Relaxed point defects in Cu2HgSiTe2Se2 (C2)

Each is one defect in a periodic cell, named by the atoms that it adds and removes. Nearby atoms may have rearranged, and its site needn't be the most stable one. Unless it was free, the lattice is the bulk crystal's, which may come from another functional.

One interstitial S atom (Cu12Hg6SSe12Si6Te12), relaxed in r2SCAN+rVV10:
49
Lattice="-3.6692 8.8982 -5.2832 3.6692 8.8982 5.2832 5.3229 0 -10.552" pbc="T T T"
Se 2.539 10.553 -13.404
Cu 2.929 5.89 -12.007
Cu 3.131 12.152 -11.795
Te 1.156 7.624 -11.361
Hg 5.246 14.727 -10.509
Hg 5.385 2.898 -10.449
Te 3.205 4.592 -9.855
Te 3.195 10.653 -9.767
Cu 1.45 8.86 -9.156
Se 5.815 7.281 -8.721
Se -0.402 10.21 -8.39
Se 5.924 13.215 -8.4
Si 3.971 6.109 -7.996
Si 4.032 12.021 -7.833
Si 4.208 0.523 -7.743
Se 2.078 7.314 -7.442
Se 2.118 13.198 -7.299
Cu 6.487 8.82 -7.048
Cu 0.171 5.992 -6.742
Cu 0.271 11.785 -6.714
Te 4.696 4.602 -6.058
Te -1.631 7.627 -5.952
Te 4.871 10.52 -5.981
Hg 2.739 8.849 -5.33
Hg 2.686 14.894 -5.256
Hg 2.556 2.928 -5.111
Te 6.458 7.111 -4.996
Te 0.523 4.7 -4.572
Te 0.633 10.528 -4.554
S 7.908 9 -4.489
Cu -1.214 8.97 -3.789
Cu 5.139 11.81 -3.783
Cu 4.805 5.653 -3.695
Se 3.326 13.265 -3.17
Se 3.216 7.318 -3.112
Si 1.417 12.062 -2.705
Si 1.304 0.162 -2.628
Si 1.312 6.113 -2.63
Se -0.422 13.342 -2.253
Se -0.6 7.3 -2.164
Se 5.794 10.332 -2.023
Cu 3.936 8.907 -1.44
Te 2.132 4.579 -0.796
Te 2.145 10.609 -0.767
Hg -0.079 9.032 -0.172
Te 4.203 7.614 0.723
Cu 2.403 5.912 1.331
Cu 2.46 11.864 1.425
Se 3.078 10.289 3.096

One interstitial S atom (Cu12Hg6SSe12Si6Te12, charge +2), loosely relaxed in r2SCAN+rVV10:
49
Lattice="-3.6692 8.8982 -5.2832 3.6692 8.8982 5.2832 5.3229 0 -10.552" pbc="T T T"
Se 2.222 10.306 -13.79
Cu 2.883 5.86 -12.069
Cu 2.847 11.842 -12.098
Te 1.091 7.595 -11.51
Hg 5.26 3.039 -10.578
Hg 5.323 8.802 -10.522
Hg 5.29 14.833 -10.514
Te 3.213 10.561 -9.91
Te 3.121 4.65 -9.837
Cu 1.525 8.85 -9.213
S 0.663 6.895 -8.664
Se 5.972 7.236 -8.447
Se -0.417 10.308 -8.443
Se 5.865 13.179 -8.447
Si 3.95 0.272 -8.029
Si 4.095 6.023 -7.951
Si 3.951 11.998 -7.936
Se 2.038 13.194 -7.444
Se 2.353 7.454 -7.187
Cu 6.639 8.851 -6.816
Cu 0.258 5.884 -6.719
Cu 0.167 11.851 -6.743
Te 4.839 10.536 -6.065
Te 4.774 4.602 -5.998
Te -1.571 7.605 -5.963
Hg 2.569 14.717 -5.356
Hg 2.636 2.945 -5.273
Hg 2.776 9.25 -4.761
Te 0.493 4.611 -4.553
Te 6.837 7.629 -4.584
Te 0.438 10.625 -4.53
Cu 5.031 11.806 -3.855
Cu 5.125 5.901 -3.841
Cu -1.261 8.878 -3.814
Se 3.26 7.257 -3.121
Se 3.132 13.081 -3.143
Si 1.289 6.122 -2.656
Si 1.373 0.17 -2.639
Si 1.21 11.974 -2.548
Se -0.62 7.308 -2.139
Se 5.715 10.296 -2.13
Se -0.623 13.261 -2.076
Cu 3.901 8.863 -1.45
Te 2.085 4.652 -0.766
Te 2.08 10.49 -0.703
Te 4.229 7.601 0.735
Cu 2.508 5.86 1.426
Cu 2.395 11.793 1.442
Se 3.132 10.275 3.146

One interstitial S atom (Cu12Hg6SSe12Si6Te12, charge -1, atomic moments summing to 0.8 μB), loosely relaxed in r2SCAN+rVV10:
49
Lattice="-3.6692 8.8982 -5.2832 3.6692 8.8982 5.2832 5.3229 0 -10.552" pbc="T T T"
Se 2.212 10.164 -13.6
Cu 3.225 5.586 -12.174
Cu 2.832 11.827 -12.002
Te 1.38 7.167 -11.475
S -0.122 9.733 -10.858
Hg 5.269 8.94 -10.481
Hg 5.172 14.772 -10.483
Te 3.316 4.568 -9.836
Te 3.108 10.547 -9.822
Cu 1.204 8.738 -9.328
Se 5.932 13.056 -8.527
Se 5.915 7.367 -8.388
Si 4.014 6.125 -7.955
Si 3.964 11.991 -7.96
Se -0.385 10.201 -7.944
Si -2.293 9.044 -7.78
Si 3.883 0.223 -7.606
Se 2.061 7.312 -7.494
Se 2.083 13.236 -7.436
Cu 0.247 5.964 -6.669
Cu 6.505 8.868 -6.596
Cu 0.277 11.992 -6.519
Te 4.722 4.658 -6.061
Te 4.699 10.597 -6.03
Te -1.657 7.477 -5.909
Hg 2.378 3.053 -5.684
Hg 2.622 8.841 -5.294
Hg 2.693 14.88 -5.326
Te 0.479 4.604 -4.502
Te 0.542 10.552 -4.453
Te 6.863 7.616 -4.418
Cu 4.899 12.135 -4.026
Cu 5.108 5.876 -3.879
Cu -1.253 8.835 -3.806
Se 3.248 7.235 -3.171
Se 3.107 13.35 -3.092
Si 1.375 6.053 -2.612
Se 5.446 10.284 -2.643
Si 1.274 12.05 -2.568
Se -0.492 7.284 -2.117
Se -0.659 13.228 -2.125
Cu 3.882 8.87 -1.533
Te 2.101 10.512 -0.745
Te 2.087 4.663 -0.625
Hg 0.099 2.773 0.103
Te 4.272 7.68 0.737
Cu 2.497 6.021 1.506
Cu 2.487 11.665 1.46
Se 3.079 10.193 3.227

One interstitial S atom (Cu12Hg6SSe12Si6Te12, charge +1, atomic moments summing to 0.8 μB), relaxed in r2SCAN+rVV10:
49
Lattice="-3.6692 8.8982 -5.2832 3.6692 8.8982 5.2832 5.3229 0 -10.552" pbc="T T T"
Se 2.548 10.524 -13.398
Cu 2.914 5.909 -12.02
Cu 3.155 12.141 -11.814
Te 1.145 7.625 -11.346
Hg 5.238 14.711 -10.503
Hg 5.391 2.867 -10.429
Te 3.227 4.6 -9.875
Te 3.185 10.659 -9.765
Cu 1.45 8.868 -9.155
Se 5.821 7.259 -8.711
Se -0.408 10.202 -8.386
Se 5.923 13.219 -8.396
Si 3.963 6.096 -7.973
Si 4.026 12.026 -7.832
Si 4.2 0.502 -7.743
Se 2.077 7.318 -7.443
Se 2.117 13.213 -7.28
Cu 6.468 8.828 -7.057
Cu 0.168 5.992 -6.762
Cu 0.249 11.82 -6.744
Te 4.71 4.58 -6.06
Te -1.637 7.611 -5.954
Te 4.854 10.52 -5.974
Hg 2.733 8.818 -5.31
Hg 2.691 14.9 -5.222
Hg 2.557 2.943 -5.079
Te 6.443 7.093 -5.021
Te 0.505 4.713 -4.58
Te 0.634 10.531 -4.594
S 7.892 8.986 -4.494
Cu -1.194 8.957 -3.796
Cu 5.164 11.81 -3.791
Cu 4.812 5.642 -3.691
Se 3.339 13.252 -3.178
Se 3.223 7.306 -3.096
Si 1.414 12.052 -2.713
Si 1.296 0.165 -2.618
Si 1.302 6.107 -2.632
Se -0.411 13.352 -2.266
Se -0.596 7.315 -2.149
Se 5.811 10.357 -2.008
Cu 3.938 8.933 -1.465
Te 2.112 4.584 -0.783
Te 2.144 10.614 -0.77
Hg -0.071 9.039 -0.143
Te 4.215 7.642 0.702
Cu 2.432 5.934 1.318
Cu 2.458 11.873 1.421
Se 3.073 10.302 3.095

One interstitial Ni atom (Cu12Hg6NiSe12Si6Te12, charge +1, atomic moments summing to 0.9 μB), relaxed in r2SCAN+rVV10:
49
Lattice="-3.6692 8.8982 -5.2832 3.6692 8.8982 5.2832 5.3229 0 -10.552" pbc="T T T"
Se 2.213 10.247 -13.722
Cu 3.019 5.835 -12.13
Cu 2.886 11.788 -12.028
Te 1.259 7.573 -11.357
Hg 5.22 2.981 -10.525
Hg 5.321 14.865 -10.534
Te 3.118 4.723 -9.803
Te 3.185 10.557 -9.807
Ni 0.841 6.265 -9.143
Cu 1.472 8.761 -9.113
Se -0.401 10.212 -8.494
Se 5.914 13.187 -8.475
Se 5.934 7.291 -8.44
Si 3.959 0.182 -7.912
Si 4.036 6.118 -7.887
Si 3.993 12.031 -7.907
Se 2.041 13.192 -7.417
Se 2.139 7.347 -7.296
Cu 6.612 8.846 -6.758
Cu 0.157 11.795 -6.801
Cu 0.279 5.914 -6.715
Te 4.81 4.612 -6.021
Te -1.53 7.601 -6.026
Te 4.829 10.547 -6.03
Hg 2.499 14.865 -5.43
Hg 2.656 2.993 -5.256
Hg 2.685 9.061 -5.056
Te 0.474 10.632 -4.554
Te 0.534 4.641 -4.529
Te 6.858 7.609 -4.539
Cu 5.143 5.865 -3.839
Cu -1.241 8.866 -3.836
Cu 5.173 11.742 -3.825
Se 3.276 7.254 -3.168
Se 3.352 13.168 -3.086
Si 1.339 0.168 -2.652
Si 1.344 6.109 -2.637
Si 1.291 12.098 -2.648
Se -0.532 7.336 -2.132
Se 5.742 10.251 -2.067
Se -0.612 13.259 -2.093
Cu 3.864 8.854 -1.496
Te 2.123 10.582 -0.786
Te 2.079 4.603 -0.75
Hg 0.023 8.924 0.022
Te 4.143 7.629 0.729
Cu 2.435 5.852 1.436
Cu 2.46 11.788 1.42
Se 3.107 10.268 3.144

One interstitial Ni atom (Cu12Hg6NiSe12Si6Te12, charge +3, atomic moments summing to 0.9 μB), loosely relaxed in r2SCAN+rVV10:
49
Lattice="-3.6692 8.8982 -5.2832 3.6692 8.8982 5.2832 5.3229 0 -10.552" pbc="T T T"
Se 2.278 10.263 -13.671
Cu 2.851 5.95 -12.063
Cu 2.94 11.821 -11.98
Te 1.123 7.634 -11.269
Hg 5.277 14.747 -10.551
Te 3.346 4.634 -9.94
Te 3.199 10.554 -9.789
Cu 1.374 8.912 -9.077
Se -0.48 10.311 -8.495
Se 5.906 7.33 -8.45
Se 5.881 13.221 -8.409
Si 4.012 0.157 -7.923
Ni 1.952 5.069 -7.904
Si 4.055 6.05 -7.878
Si 3.974 12.018 -7.882
Se 2.083 7.356 -7.405
Se 2.041 13.196 -7.36
Cu 0.127 11.841 -6.767
Cu 0.087 5.98 -6.699
Cu 6.524 8.863 -6.731
Te 4.873 4.633 -5.952
Te -1.637 7.636 -5.988
Te 4.747 10.523 -5.973
Hg 2.645 3.047 -5.392
Hg 2.622 14.904 -5.403
Hg 2.661 8.846 -5.117
Te 0.517 4.646 -4.551
Te 0.549 10.574 -4.602
Te 6.878 7.597 -4.544
Cu 5.152 5.895 -3.751
Cu -1.197 8.889 -3.818
Cu 5.153 11.857 -3.849
Se 3.288 13.316 -3.246
Se 3.265 7.242 -3.101
Si 1.325 0.165 -2.685
Si 1.352 12.019 -2.663
Si 1.299 6.093 -2.63
Se -0.564 13.226 -2.161
Se -0.59 7.333 -2.116
Se 5.761 10.257 -2.137
Cu 3.893 8.897 -1.478
Te 2.044 4.631 -0.698
Te 2.144 10.594 -0.743
Hg 0.095 2.731 -0.042
Hg 0.016 8.927 -0.017
Te 4.175 7.605 0.708
Cu 2.418 5.916 1.464
Cu 2.422 11.852 1.46
Se 3.04 10.234 3.106

One interstitial Ni atom (Cu24Hg12NiSe24Si12Te24), relaxed in r2SCAN+rVV10:
97
Lattice="-1.0077 8.8982 -10.5592 12.6613 -5.9321 0.0143 -7.3384 -5.9321 -10.5663" pbc="T T T"
Cu -5.772 2.874 -19.76
Cu 0.466 -0.092 -19.598
Ni 2.966 -0.666 -19.173
Se -1.405 1.348 -18.996
Se 5.082 -1.632 -18.937
Si 3.004 -2.764 -18.521
Si -3.321 0.162 -18.475
Se -5.24 1.36 -17.985
Se 1.004 -1.632 -17.863
Cu -0.894 -3.055 -17.274
Cu -7.112 -0.013 -17.323
Te 3.794 -4.234 -16.594
Te -2.568 -1.293 -16.543
Hg 1.686 -5.9 -15.857
Hg -4.712 2.989 -15.878
Hg 1.619 0.006 -15.794
Te -0.46 -4.282 -15.078
Te -6.821 -1.283 -15.12
Te 5.845 -1.283 -15.086
Te -0.49 1.686 -15.091
Cu 4.098 -3.011 -14.376
Cu -2.241 -0.024 -14.352
Cu -2.252 5.888 -14.385
Cu 4.092 2.927 -14.347
Se 2.244 -7.535 -13.727
Se -4.087 -4.566 -13.736
Se 2.257 -1.607 -13.696
Se -4.095 1.387 -13.743
Se 8.568 1.364 -13.717
Se 2.246 4.331 -13.712
Si 6.672 -5.756 -13.204
Si 0.357 -2.813 -13.181
Si 6.67 0.165 -13.175
Si 0.335 3.138 -13.188
Se 4.754 -4.58 -12.678
Se -1.555 -1.609 -12.681
Se 4.756 1.357 -12.658
Se -1.581 4.329 -12.685
Cu -3.422 -2.992 -12.051
Cu 2.927 -6.008 -12.022
Cu 2.901 -0.034 -12.005
Cu -3.435 2.935 -12.031
Te 1.164 -4.293 -11.283
Te -5.186 -1.292 -11.311
Te 7.454 -1.316 -11.274
Te 1.131 1.661 -11.287
Hg 5.417 -8.933 -10.655
Hg -0.975 -5.946 -10.557
Hg 5.303 -2.966 -10.561
Hg -1.018 0.01 -10.572
Hg 5.331 2.993 -10.568
Hg -1.035 5.936 -10.564
Te -3.077 -4.246 -9.858
Te 3.194 -7.229 -9.752
Te 3.191 -1.307 -9.809
Te 9.502 1.638 -9.802
Te -3.136 1.671 -9.829
Te 3.199 4.623 -9.806
Cu 7.755 -5.959 -9.087
Cu 1.426 -3.008 -9.09
Cu 7.746 -0.065 -9.07
Cu 1.427 2.928 -9.089
Se -0.415 -1.595 -8.45
Se 5.91 -4.555 -8.422
Se 5.899 1.354 -8.448
Se -0.418 4.336 -8.445
Si 4.003 -5.742 -7.873
Si -2.318 -2.793 -7.922
Si 10.339 -2.798 -7.909
Si 4.002 0.155 -7.904
Se 8.435 -7.522 -7.398
Se 2.091 -4.551 -7.374
Se 8.425 -1.618 -7.375
Se 2.09 1.353 -7.399
Cu 6.569 -8.897 -6.723
Cu 0.243 -5.968 -6.748
Cu 6.569 -3.003 -6.718
Cu 0.231 -0.037 -6.747
Te 4.779 -7.243 -5.981
Te -1.536 -4.279 -6.025
Te 4.812 -1.3 -5.992
Te -1.53 1.658 -6.025
Hg 8.986 -5.917 -5.282
Hg 2.671 -2.949 -5.271
Hg 2.626 2.967 -5.288
Te 0.531 -1.315 -4.558
Te 6.862 -4.272 -4.52
Cu 11.426 -3.001 -3.821
Cu 5.108 -0.044 -3.787
Si 1.348 0.155 -2.666
Si 7.688 -2.809 -2.619
Se 12.083 -4.605 -2.16
Se 5.774 -1.618 -2.102
Cu 3.93 -3.022 -1.452
Cu 10.246 -5.998 -1.441
Te 2.131 -1.343 -0.779
Te 8.503 -4.27 -0.714

One interstitial N atom (Cu12Hg6NSe12Si6Te12, charge -3), loosely relaxed in r2SCAN+rVV10:
49
Lattice="-3.6692 8.8982 -5.2832 3.6692 8.8982 5.2832 5.3229 0 -10.552" pbc="T T T"
Se 2.669 9.943 -13.348
Cu 2.758 6.155 -12.269
Cu 2.902 11.902 -12.052
Te 0.996 7.81 -11.488
Hg 5.129 8.812 -10.522
Hg 5.273 14.888 -10.477
Hg 5.306 3.042 -10.144
Te 2.974 5.089 -9.94
Te 3.13 10.625 -9.799
Cu 1.376 8.833 -9.169
N 3.689 2.134 -9.107
Se -0.472 10.257 -8.465
Se 5.865 7.301 -8.404
Se 5.872 13.206 -8.417
Si 3.982 0.715 -8.231
Si 3.877 6.193 -7.95
Si 3.939 12.015 -7.868
Se 2.086 13.274 -7.368
Se 2.062 7.453 -7.288
Cu 0.254 5.906 -6.808
Cu 0.242 11.841 -6.787
Cu 6.574 8.883 -6.742
Te 4.703 4.619 -6.082
Te -1.543 7.575 -6.076
Te 4.909 10.692 -5.969
Hg 2.568 2.877 -5.425
Hg 2.895 8.952 -5.18
Hg 2.954 14.878 -5.126
Te 0.5 4.606 -4.578
Te 0.706 10.626 -4.577
Te 6.854 7.654 -4.536
Cu -0.964 8.84 -3.996
Cu 5.151 5.861 -3.878
Cu 5.602 11.823 -3.617
Se 3.223 7.161 -3.11
Se 3.413 13.08 -3.116
Si 1.27 0.168 -2.673
Si 1.313 5.978 -2.624
Si 1.39 12.047 -2.593
Se -0.508 7.286 -2.209
Se -0.535 13.249 -2.068
Se 5.464 10.03 -1.94
Cu 3.642 8.658 -1.291
Te 2.051 4.517 -0.686
Te 1.983 10.495 -0.679
Te 4.207 7.44 0.828
Cu 2.349 5.834 1.503
Cu 2.419 11.794 1.467
Se 3.122 10.281 3.188

One interstitial N atom (Cu12Hg6NSe12Si6Te12, charge -1), loosely relaxed in r2SCAN+rVV10:
49
Lattice="-3.6692 8.8982 -5.2832 3.6692 8.8982 5.2832 5.3229 0 -10.552" pbc="T T T"
Se 2.215 10.264 -13.68
Cu 2.722 5.845 -12.328
Cu 2.874 11.851 -11.994
Te 1.144 7.579 -11.261
Hg 5.192 14.952 -10.715
Hg 5.149 2.896 -10.512
Hg 5.181 8.5 -10.395
Te 2.969 4.491 -10.194
Te 3.199 10.508 -9.857
N 4.117 5.97 -9.525
Cu 1.414 8.878 -9.049
Se 5.783 13.189 -8.705
Se -0.401 10.321 -8.431
Se 6.141 7.541 -8.091
Si 3.932 12.025 -7.986
Si 4.153 6.368 -7.925
Si 3.98 0.191 -7.829
Se 2.027 13.239 -7.454
Se 2.108 7.359 -7.331
Cu 0.246 5.978 -6.68
Cu 0.116 11.937 -6.697
Cu 6.672 9.198 -6.514
Te 4.771 4.687 -6.085
Te -1.568 7.656 -6.032
Te 4.689 10.656 -5.98
Hg 2.687 3.033 -5.273
Hg 2.709 14.749 -5.312
Hg 2.591 8.889 -5.214
Te 0.498 4.617 -4.558
Te 0.507 10.619 -4.551
Te 6.811 7.697 -4.472
Cu 5.044 5.91 -3.876
Cu -1.242 8.899 -3.824
Cu 5.01 11.859 -3.709
Se 3.197 7.273 -3.126
Se 3.2 13.268 -3.066
Si 1.367 0.203 -2.698
Si 1.267 6.077 -2.631
Si 1.302 12.027 -2.605
Se -0.67 7.257 -2.183
Se -0.625 13.231 -2.181
Se 5.72 10.279 -2.063
Cu 3.866 8.872 -1.442
Te 1.96 10.431 -0.779
Te 1.982 4.684 -0.652
Te 4.284 7.578 0.71
Cu 2.368 11.793 1.305
Cu 2.42 6.027 1.492
Se 3.182 10.356 3.05

One interstitial N atom (Cu12Hg6NSe12Si6Te12, charge +1), loosely relaxed in r2SCAN+rVV10:
49
Lattice="-3.6692 8.8982 -5.2832 3.6692 8.8982 5.2832 5.3229 0 -10.552" pbc="T T T"
Se 2.183 10.438 -13.603
Cu 2.917 5.949 -12.049
Cu 2.92 11.992 -11.902
Te 1.11 7.591 -11.321
Te 3.195 4.63 -9.866
Te 3.237 10.566 -9.83
Cu 1.433 8.897 -9.179
Se -0.436 10.275 -8.571
Se 5.89 7.278 -8.39
Se 5.981 13.016 -8.22
Si -2.202 8.886 -8.043
Si 4.015 0.22 -7.899
Si 3.929 6.105 -7.943
Si 3.998 11.876 -7.806
Se 1.961 7.274 -7.501
Se 2.131 13.173 -7.401
N -1.692 7.648 -7.005
Cu 0.215 11.81 -6.838
Cu -0.255 6.341 -6.749
Cu 6.671 8.817 -6.68
Te 4.734 4.701 -6
Te 4.788 10.409 -5.921
Hg 2.581 2.997 -5.358
Hg 2.641 8.724 -5.356
Hg 2.64 14.806 -5.298
Te -2.315 7.346 -5.141
Te 0.463 4.785 -4.723
Te 0.499 10.415 -4.719
Te 7.221 7.529 -4.571
Cu 5.02 11.907 -3.869
Cu 5.236 5.895 -3.82
Cu -1.291 9.031 -3.557
Se 3.322 7.269 -3.213
Se 3.163 13.246 -3.144
Si 1.322 11.906 -2.826
Si 1.352 6.12 -2.733
Se -0.625 13.153 -2.497
Se 5.746 10.297 -2.21
Se -0.498 7.327 -2.046
Cu 3.904 8.923 -1.593
Te 2.083 4.59 -0.862
Te 2.121 10.568 -0.817
Hg -0.04 2.893 -0.095
Hg -0.001 13.675 -0.074
Hg 0.088 8.911 0.114
Te 4.2 7.623 0.539
Cu 2.367 6.004 1.233
Cu 2.61 11.787 1.413
Se 3.227 10.137 3.09

One interstitial N atom (Cu12Hg6NSe12Si6Te12, charge -2, atomic moments summing to 0.8 μB), loosely relaxed in r2SCAN+rVV10:
49
Lattice="-3.6692 8.8982 -5.2832 3.6692 8.8982 5.2832 5.3229 0 -10.552" pbc="T T T"
Se 2.217 10.143 -13.668
Cu 2.893 5.928 -12.02
Cu 2.603 11.651 -11.855
Te 1.014 7.489 -11.231
Te 3.364 4.69 -9.838
Te 3.208 10.443 -9.731
Cu 1.375 8.805 -9.068
Se 6.048 7.211 -8.421
Se -0.441 10.264 -8.409
Se 5.871 13.247 -8.429
Si 3.97 0.076 -7.888
Si 4.075 6.103 -7.874
Si 3.949 12.055 -7.921
Se 2.18 7.33 -7.353
Se 2.108 13.254 -7.344
Cu 6.598 8.867 -6.784
Cu 0.334 5.927 -6.738
Cu 0.24 11.844 -6.741
Te -1.574 7.574 -6.094
Te 4.816 10.551 -6.061
Te 4.659 4.602 -5.919
Hg 2.496 2.912 -5.211
Hg 2.619 9.007 -5.215
Hg 2.61 14.875 -4.906
Te 6.838 7.589 -4.554
Te 0.47 4.685 -4.493
Te 0.505 10.631 -4.526
Cu -1.184 8.817 -3.879
Cu 5.382 11.78 -3.944
Cu 5.097 5.893 -3.762
N 0.998 14.026 -3.729
Se 3.217 7.315 -3.153
Se 3.645 13.026 -2.964
Si 1.275 12.564 -2.909
Si 1.246 0.251 -2.664
Si 1.299 6.122 -2.596
Se -0.577 7.351 -2.076
Se 5.812 10.273 -2.149
Se -0.891 13.028 -1.919
Cu 3.752 9.127 -1.68
Te 2.026 10.826 -0.91
Te 2.221 4.736 -0.706
Hg -0.056 14.775 -0.108
Hg 0.196 3.002 0.087
Hg 0.239 8.991 0.07
Te 4.007 8.028 0.62
Cu 2.378 11.802 1.428
Cu 2.886 5.874 1.681
Se 3.085 10.395 3.268

One interstitial N atom (Cu12Hg6NSe12Si6Te12, atomic moments summing to 0.8 μB), loosely relaxed in r2SCAN+rVV10:
49
Lattice="-3.6692 8.8982 -5.2832 3.6692 8.8982 5.2832 5.3229 0 -10.552" pbc="T T T"
Se 2.264 10.294 -13.654
Cu 2.949 5.829 -11.999
Cu 3.002 11.839 -11.922
Te 1.128 7.54 -11.337
Te 3.234 4.561 -9.827
Te 3.152 10.462 -9.809
Cu 0.14 8.487 -9.248
Se 5.998 13.204 -8.471
Se 5.917 7.3 -8.413
Se -0.274 10.562 -8.101
Si 3.984 6.093 -7.953
Si 4.096 11.971 -8.037
Si 4.02 0.155 -7.926
Si -2.135 9.241 -7.755
Se 2.071 7.352 -7.618
Se 2.206 13.229 -7.645
Cu 0.289 6.037 -6.722
Cu 6.561 8.903 -6.739
Cu 0.475 12.125 -6.46
Te 4.793 4.61 -6.063
Te 4.793 10.596 -6.016
Te -1.48 7.679 -5.861
Hg 2.595 8.898 -5.508
Hg 2.698 14.533 -5.417
Hg 2.767 2.867 -5.152
Te 0.624 4.64 -4.603
Te 6.904 7.63 -4.579
Te 0.604 10.611 -4.448
Cu 5.085 5.966 -3.953
Cu 5.1 11.808 -3.761
N 1.859 17.214 -3.844
Cu -1.193 8.918 -3.69
Se 3.214 7.317 -3.327
Se 3.301 13.277 -3.094
Si 1.363 6.101 -2.684
Si 1.42 12.054 -2.561
Se -0.537 7.266 -2.086
Se 5.793 10.245 -2.066
Se -0.508 13.252 -2.079
Cu 3.884 8.844 -1.639
Te 2.108 4.654 -0.725
Te 2.207 10.534 -0.693
Hg 0.016 2.854 -0.012
Hg 0.01 8.922 0.008
Hg 0.076 14.873 0.041
Te 4.179 7.307 0.369
Cu 2.562 11.847 1.448
Cu 2.392 5.87 1.505
Se 3.136 10.226 3.114

One interstitial C atom (CCu12Hg6Se12Si6Te12, charge +2), loosely relaxed in r2SCAN+rVV10:
49
Lattice="-3.6692 8.8982 -5.2832 3.6692 8.8982 5.2832 5.3229 0 -10.552" pbc="T T T"
C 1.645 10.275 -13.161
Cu 2.762 11.624 -12.313
Cu 2.877 5.908 -12.025
Te 1.104 7.581 -11.234
Hg 5.272 8.921 -10.493
Hg 5.237 14.844 -10.515
Te 3.096 4.662 -9.778
Te 3.126 10.574 -9.847
Cu 1.428 8.834 -9.057
Se 5.906 7.3 -8.419
Se -0.403 10.263 -8.397
Se 5.897 13.252 -8.444
Si 4.008 6.112 -7.907
Si 3.992 12.045 -7.94
Si 3.874 0.235 -7.709
Se 2.099 7.284 -7.369
Se 2.081 13.219 -7.388
Cu 0.272 5.859 -6.705
Cu 6.507 8.843 -6.698
Cu 0.21 11.832 -6.697
Te 4.841 4.608 -6.04
Te -1.554 7.536 -6.03
Te 4.847 10.641 -6.006
Hg 2.941 8.761 -5.297
Hg 2.642 14.776 -5.268
Hg 2.689 2.995 -5.212
Te 0.818 10.56 -4.599
Te 0.544 4.627 -4.502
Te 6.881 7.703 -4.453
Cu -0.775 8.735 -3.921
Se -2.526 10.419 -3.945
Cu 5.202 5.862 -3.826
Cu 5.035 11.84 -3.734
Se 3.326 7.257 -3.142
Se 3.181 13.241 -3.104
Si 1.361 0.173 -2.634
Si 1.391 6.109 -2.638
Si 1.301 11.995 -2.579
Se -0.54 7.277 -2.085
Se -0.658 13.155 -2.069
Se 5.625 10.301 -2.003
Cu 3.833 8.817 -1.414
Te 2.184 4.691 -0.697
Te 2.096 10.54 -0.688
Hg -0.245 3.384 -0.595
Te 4.216 7.572 0.78
Cu 2.449 5.889 1.546
Cu 2.417 11.841 1.474
Se 3.049 10.198 3.117

One interstitial C atom (CCu12Hg6Se12Si6Te12, charge +4), relaxed in r2SCAN+rVV10:
49
Lattice="-3.6692 8.8982 -5.2832 3.6692 8.8982 5.2832 5.3229 0 -10.552" pbc="T T T"
Se 2.216 10.404 -13.805
Cu 2.819 6.03 -12.066
Cu 2.797 11.767 -11.955
Te 1.164 7.819 -11.289
Hg 5.228 3.083 -10.618
Hg 5.215 14.703 -10.479
Hg 5.382 8.806 -10.42
Te 3.162 4.778 -9.866
Te 3.243 10.476 -9.827
Cu 1.407 8.887 -8.981
Se 6.023 7.287 -8.357
Se -0.468 10.274 -8.425
Se 5.888 13.217 -8.359
Si 4.005 0.293 -7.968
Si 4.049 6.112 -7.898
Si 4.008 11.933 -7.929
Se 1.943 12.975 -7.537
Se 2.131 7.291 -7.364
Cu -0.014 6.114 -6.762
Cu 6.528 8.923 -6.677
Cu 0.036 11.786 -6.663
Hg 2.834 15.024 -6.384
Te 4.794 4.632 -5.998
Te 4.75 10.581 -5.935
Te -1.684 7.672 -5.753
Hg 2.69 8.808 -5.25
Hg 2.638 3.068 -5.208
Te 0.477 4.726 -4.607
Te 0.525 10.477 -4.56
Te 6.867 7.632 -4.528
Te 1.041 15.973 -4.074
Cu 5.166 5.881 -3.81
Cu 5.26 11.885 -3.822
Cu -1.278 8.947 -3.623
Se 3.007 13.234 -3.329
Se 3.285 7.232 -3.151
C 2.637 15.038 -3.097
Si 1.301 6.131 -2.641
Si 1.14 11.847 -2.57
Si 1.338 0.214 -2.486
Se 5.761 10.372 -2.066
Se -0.668 13.137 -2.05
Se -0.565 7.35 -2.044
Cu 3.792 9.11 -1.904
Te 2.088 4.687 -0.719
Te 2.146 10.53 -0.663
Cu 2.473 5.813 1.523
Cu 2.445 11.896 1.479
Se 3.056 10.27 3.125

One interstitial C atom (CCu12Hg6Se12Si6Te12), loosely relaxed in r2SCAN+rVV10:
49
Lattice="-3.6692 8.8982 -5.2832 3.6692 8.8982 5.2832 5.3229 0 -10.552" pbc="T T T"
C 1.862 9.92 -14.015
Se 3.112 10.177 -12.64
Cu 2.972 5.971 -12.03
Cu 3.274 12.317 -11.553
Te 1.164 7.639 -11.336
Hg 5.285 14.775 -10.471
Hg 5.321 2.664 -10.143
Te 3.274 4.641 -9.883
Te 3.281 10.592 -9.616
Cu 1.4 8.878 -9.103
Se 5.881 7.312 -8.415
Se -0.458 10.254 -8.435
Se 5.906 13.24 -8.359
Si 4.058 0.081 -8.116
Si 3.993 6.065 -7.941
Si 3.978 12.104 -7.757
Se 2.08 7.278 -7.435
Se 2.027 13.267 -7.348
Cu 6.55 8.93 -6.757
Cu 0.225 5.91 -6.732
Cu 0.166 11.867 -6.746
Te -1.615 7.599 -6.073
Te 4.736 4.588 -6.004
Te 4.77 10.578 -5.915
Hg 2.631 2.805 -5.36
Hg 2.644 8.825 -5.275
Hg 2.727 14.928 -5.312
Te 0.551 4.563 -4.606
Te 6.78 7.518 -4.64
Te 0.515 10.546 -4.598
Cu -1.652 9.078 -4.061
Cu 5.024 5.856 -3.809
Cu 5.141 11.925 -3.783
Se 3.248 13.263 -3.19
Se 3.211 7.25 -3.133
Si 1.245 0.195 -2.701
Si 1.311 6.008 -2.67
Si 1.337 12.053 -2.707
Se -0.537 7.297 -2.283
Se -0.427 13.462 -2.27
Se 5.815 10.204 -2.241
Cu 3.884 8.935 -1.535
Te 2.072 10.585 -0.78
Te 1.953 4.524 -0.734
Hg 0.028 8.768 -0.054
Te 4.194 7.645 0.638
Cu 2.366 5.997 1.268
Cu 2.389 11.84 1.426
Se 3.071 10.322 3.151
